Relaxed structures: AgCdInS3

Films of AgCdInS3 with (010) faces were cut to different thicknesses. Each has the bulk's composition, and bare surfaces. Indices refer to the conventional cell of the ordered crystal (Cm). The in-plane lattice was held at the bulk's, and all atoms relaxed.

The (010) surface of AgCdInS3 (Cm), 4.1 Å film, relaxed in HSE06:
12
Lattice="12.3949 0.0042 0 -0.004 5.9198 0 0 0 15.0367" pbc="T T F"
S 12.355 4.199 6.107
S 8.272 4.266 6.401
S 4.159 4.341 6.519
Cd 1.997 3.271 7.146
In 10.362 3.276 7.064
Ag 6.235 3.145 7.348
Ag 0.04 0.183 7.689
Cd 8.196 0.313 7.891
In 4.166 0.314 7.973
S 10.358 1.383 8.518
S 2.076 1.304 8.636
S 6.159 1.237 8.93

The (010) surface of AgCdInS3 (Cm), 4.1 Å film, relaxed in PBEsol:
12
Lattice="12.2442 -0.0003 0 -0.0061 5.8154 0 0 0 15.0367" pbc="T T F"
S 12.212 4.133 6
S 8.104 4.184 6.447
S 4.163 4.236 6.538
Cd 1.963 3.25 7.122
In 10.244 3.243 7.058
Ag 6.157 3.038 7.428
Ag 0.038 0.131 7.609
Cd 8.088 0.342 7.914
In 4.125 0.336 7.979
S 10.289 1.328 8.498
S 1.985 1.277 8.59
S 6.093 1.226 9.037

The (010) surface of AgCdInS3 (Cm), 4.1 Å film, relaxed in r2SCAN:
12
Lattice="12.3718 0.0017 0 -0.0052 5.9016 0 0 0 15.0367" pbc="T T F"
S 12.329 4.178 6.033
S 8.224 4.254 6.417
S 4.178 4.314 6.551
In 10.342 3.28 7.048
Cd 1.979 3.288 7.141
Ag 6.242 3.106 7.414
Ag 0.058 0.154 7.623
Cd 8.168 0.338 7.896
In 4.158 0.328 7.989
S 10.367 1.364 8.486
S 2.041 1.302 8.62
S 6.146 1.226 9.003

The (010) surface of AgCdInS3 (Cm), 6.1 Å film, relaxed in HSE06:
18
Lattice="12.3949 0.0042 0 -0.004 5.9198 0 0 0 17.0735" pbc="T T F"
S -0.004 4.338 6.23
S 8.337 4.461 6.348
S 4.08 4.561 6.422
In 10.342 3.296 6.826
Cd 2.117 3.173 6.856
Ag 6.174 3.285 6.94
S 2.03 1.309 8.537
S 6.158 1.341 8.537
S 10.355 1.489 8.537
Ag 0.022 5.524 8.537
In 4.156 5.826 8.537
Cd 8.142 5.763 8.537
Ag 6.174 3.285 10.134
Cd 2.117 3.173 10.217
In 10.342 3.296 10.248
S 8.337 4.461 10.726
S 4.08 4.561 10.651
S -0.004 4.338 10.844

The (010) surface of AgCdInS3 (Cm), 6.1 Å film, relaxed in PBEsol:
18
Lattice="12.2442 -0.0003 0 -0.0061 5.8154 0 0 0 17.0735" pbc="T T F"
S 0.009 4.316 6.231
S 8.212 4.39 6.34
S 4.044 4.46 6.413
Cd 2.078 3.12 6.92
In 10.221 3.23 6.868
Ag 6.12 3.303 7.022
S 1.935 1.226 8.537
S 6.097 1.358 8.537
S 10.266 1.377 8.537
Ag 12.227 5.301 8.537
Cd 8.038 5.64 8.537
In 4.11 5.717 8.537
Ag 6.12 3.303 10.051
Cd 2.078 3.12 10.153
In 10.221 3.23 10.206
S 8.212 4.39 10.734
S 4.044 4.46 10.66
S 0.009 4.316 10.843

The (010) surface of AgCdInS3 (Cm), 6.1 Å film, relaxed in r2SCAN:
18
Lattice="12.3718 0.0017 0 -0.0052 5.9016 0 0 0 17.0735" pbc="T T F"
S -0.001 4.34 6.211
S 8.319 4.451 6.339
S 4.072 4.546 6.417
In 10.325 3.278 6.835
Cd 2.107 3.166 6.884
Ag 6.173 3.332 7.005
S 1.986 1.276 8.537
S 6.15 1.347 8.537
S 10.355 1.451 8.537
Ag 0.013 5.401 8.537
Cd 8.129 5.74 8.537
In 4.142 5.813 8.537
Ag 6.173 3.332 10.068
Cd 2.107 3.166 10.19
In 10.325 3.278 10.239
S 4.072 4.546 10.657
S 8.319 4.451 10.734
S -0.001 4.34 10.863

The (010) surface of AgCdInS3 (Cm), 8.1 Å film, relaxed in HSE06:
24
Lattice="12.3949 0.0042 0 -0.004 5.9198 0 0 0 19.1102" pbc="T T F"
S 12.371 4.308 6.121
S 8.346 4.438 6.328
S 4.114 4.504 6.42
Cd 2.054 3.269 6.969
Ag 6.23 3.283 7.035
In 10.366 3.353 6.982
Ag 12.385 5.791 8.221
In 4.165 5.92 8.376
Cd 8.169 5.856 8.386
S 2.09 1.376 8.589
S 10.314 1.505 8.59
S 6.155 1.393 8.682
S 12.35 4.355 10.428
S 8.286 4.338 10.521
S 4.115 4.463 10.52
Cd 1.973 2.894 10.724
In 10.364 2.962 10.734
Ag 6.19 2.829 10.889
Ag 0.034 0.321 12.075
Cd 8.254 0.311 12.141
In 4.17 0.391 12.128
S 10.314 1.546 12.69
S 2.151 1.475 12.782
S 6.175 1.346 12.989

The (010) surface of AgCdInS3 (Cm), 8.1 Å film, relaxed in PBEsol:
24
Lattice="12.2442 -0.0003 0 -0.0061 5.8154 0 0 0 19.1102" pbc="T T F"
S 0.007 4.267 6.097
S 8.225 4.381 6.348
S 4.088 4.394 6.407
Cd 2.027 3.213 7.024
In 10.262 3.333 7.049
Ag 6.177 3.299 7.116
Ag 12.187 5.594 8.219
Cd 8.056 5.744 8.426
In 4.113 5.798 8.378
S 1.998 1.302 8.59
S 10.222 1.426 8.603
S 6.081 1.419 8.69
S 12.2 4.327 10.42
S 8.117 4.209 10.52
S 4.097 4.334 10.507
Cd 1.937 2.837 10.684
In 10.239 2.89 10.732
Ag 6.068 2.686 10.891
Ag 0.058 0.391 11.994
Cd 8.152 0.306 12.086
In 4.143 0.426 12.061
S 10.213 1.486 12.703
S 2.106 1.473 12.762
S 6.132 1.359 13.013

The (010) surface of AgCdInS3 (Cm), 8.1 Å film, relaxed in r2SCAN:
24
Lattice="12.3718 0.0017 0 -0.0052 5.9016 0 0 0 19.1102" pbc="T T F"
S 12.36 4.295 6.084
S 8.324 4.43 6.321
S 4.119 4.477 6.422
Cd 2.046 3.269 7.004
In 10.356 3.359 6.992
Ag 6.238 3.316 7.114
Ag 12.338 5.733 8.194
Cd 8.147 5.834 8.391
In 4.154 5.896 8.382
S 2.06 1.349 8.595
S 10.305 1.482 8.584
S 6.142 1.401 8.705
S 12.325 4.352 10.405
S 8.243 4.301 10.515
S 4.117 4.432 10.526
Cd 1.963 2.882 10.719
In 10.343 2.946 10.728
Ag 6.155 2.781 10.916
Ag 0.054 0.364 11.997
Cd 8.234 0.319 12.107
In 4.173 0.407 12.118
S 10.308 1.527 12.688
S 2.14 1.478 12.789
S 6.177 1.343 13.026
